Hexagonal RbCa4AsO3 from first principles

RbCa4AsO3 was modelled from KCa4AsO3 (P-6m2; itself a randomly generated crystal) by replacing K by Rb.

The geometry is from r2SCAN (VASP, 520 eV cutoff) under symmetry constraints. Single-point runs followed with the hybrid PBE0@PBE (GPAW). Values from PBE (GPAW) follow a separate relaxation.

Computing times, on virtual CPUs of a shared server
Method | k-points | One run
r2SCAN (VASP) | 4×4×6 | not given
PBE (GPAW) | 4×4×6 | 5 min on 2 CPUs
revTPSS (VASP) | 4×4×6 | not given
PBE0@PBE (GPAW) | 2×2×3 | 65 s on 4 CPUs
One run is the wall time to compute the 9-atom cell from scratch, at fixed geometry with those k-points, plus any analysis of its bands, orbitals and charges, which differs between methods.

The PBE0@PBE k-mesh misses a band edge, which was reached by a step of 0.20 eV along the r2SCAN bands.

data_RbCa4AsO3
_symmetry_space_group_name_H-M 'P-6m2'
_symmetry_Int_Tables_number 187
_cell_length_a 7.408
_cell_length_b 7.408
_cell_length_c 4.636
_cell_angle_alpha 90
_cell_angle_beta 90
_cell_angle_gamma 120
loop_
_atom_site_label
_atom_site_fract_x
_atom_site_fract_y
_atom_site_fract_z
O1 0.1589 0.3177 0
Rb1 0 0 0.5
Ca1 0.3597 0.1798 0
Ca2 0.3333 0.6667 0
As1 0.6667 0.3333 0.5

At 0 K, the machine-learned potential MACE-MPA-0 finds it unstable, with imaginary vibration at the zone centre (down to 45i cm⁻¹).

Band gap (eV): r2SCAN gives 1.71, PBE0@PBE gives 2.84, PBE gives 1.33
Formation energy (eV/atom): r2SCAN gives −2.119, PBE gives −1.896
Volume per atom (Å³): r2SCAN gives 24.48, PBE gives 25.08
Harmonic-mean electron mass (m_e): r2SCAN gives 0.414, PBE gives 0.368
Harmonic-mean hole mass (m_e): r2SCAN gives 2.23, PBE gives 2.09

In r2SCAN the gap is indirect; the valence edge is mainly As p.